Relaxed structures: monolayer GeS on Nb(100)

The learned potential PET-MAD placed the sheet on the contact. DFT then relaxed the sheet and the contact's outer planes.

The sheet on a slab of the contact (Ge8Nb30S8), relaxed in r2SCAN+rVV10:
46
Lattice="0 4.6067 0 -14.1299 0 0 0 0 25.2312" pbc="T T F"
Nb -9.42 0 7.057
Nb -4.71 0 7.057
Nb 0 0 7.057
Nb -11.775 2.303 7.057
Nb -7.065 2.303 7.057
Nb -2.355 2.303 7.057
Nb -11.775 0 8.502
Nb -7.065 0 8.502
Nb -2.355 0 8.502
Nb -9.42 2.303 8.502
Nb -4.71 2.303 8.502
Nb 0 2.303 8.502
Nb -9.42 0 10.167
Nb -4.71 0 10.167
Nb 0 0 10.167
Nb -11.775 2.303 10.167
Nb -7.065 2.303 10.167
Nb -2.355 2.303 10.167
Nb -7.068 0.017 11.821
Nb -2.348 0.018 11.821
Nb -14.089 2.275 11.841
Nb -9.457 2.274 11.842
Nb -4.708 2.32 11.756
Nb -11.772 4.586 11.914
Nb -7.063 2.362 13.431
Nb -2.346 2.362 13.431
Nb -9.349 4.565 13.424
Nb -0.061 4.566 13.423
Nb -4.705 0.016 13.479
Nb -11.769 2.303 13.633
S -4.704 2.361 14.473
Ge -6.931 0.201 14.807
Ge -2.479 0.202 14.809
S -8.396 3.194 15.378
S -1.012 3.195 15.376
Ge -13.095 0.965 15.53
Ge -10.442 0.965 15.532
S -11.769 3.579 15.851
Ge -4.703 2.712 17.082
S -6.463 1.226 17.494
S -2.941 1.226 17.494
S -13.512 1.315 17.783
S -10.024 1.315 17.784
Ge -8.06 2.866 17.833
Ge -1.345 2.867 17.832
Ge -11.768 2.92 18.22

The sheet on a slab of the contact (Ge8Nb36S8), relaxed in r2SCAN+rVV10:
52
Lattice="0 4.6067 0 -14.1299 0 0 0 0 26.8913" pbc="T T F"
Nb -11.775 0 7.07
Nb -7.065 0 7.07
Nb -2.355 0 7.07
Nb -9.42 2.303 7.07
Nb -4.71 2.303 7.07
Nb 0 2.303 7.07
Nb -9.42 0 8.515
Nb -4.71 0 8.515
Nb 0 0 8.515
Nb -11.775 2.303 8.515
Nb -7.065 2.303 8.515
Nb -2.355 2.303 8.515
Nb -11.775 0 10.161
Nb -7.065 0 10.161
Nb -2.355 0 10.161
Nb -9.42 2.303 10.161
Nb -4.71 2.303 10.161
Nb 0 2.303 10.161
Nb -9.42 0 11.874
Nb -4.71 0 11.874
Nb 0 0 11.874
Nb -11.775 2.303 11.874
Nb -7.065 2.303 11.874
Nb -2.355 2.303 11.874
Nb -7.065 0.016 13.399
Nb -9.435 2.324 13.455
Nb -4.695 2.324 13.454
Nb 0 2.305 13.532
Nb -11.812 4.596 13.482
Nb -2.318 4.596 13.48
Nb -9.408 0.071 15.104
Nb -4.721 0.071 15.103
Nb -11.716 2.288 15.103
Nb -7.065 2.316 15.147
Nb -2.414 2.289 15.102
Nb 0 0.011 15.274
S -7.064 0.055 16.144
Ge -9.304 2.516 16.466
Ge -4.825 2.516 16.466
S -10.763 0.889 17.033
S -3.364 0.888 17.03
Ge -12.815 3.304 17.2
Ge -1.311 3.301 17.199
S -14.126 1.294 17.484
Ge -7.063 0.387 18.735
S -8.832 3.502 19.117
S -5.294 3.503 19.117
S -12.393 3.632 19.445
S -1.732 3.633 19.444
Ge -10.408 0.554 19.477
Ge -3.717 0.555 19.475
Ge -14.128 0.649 19.867
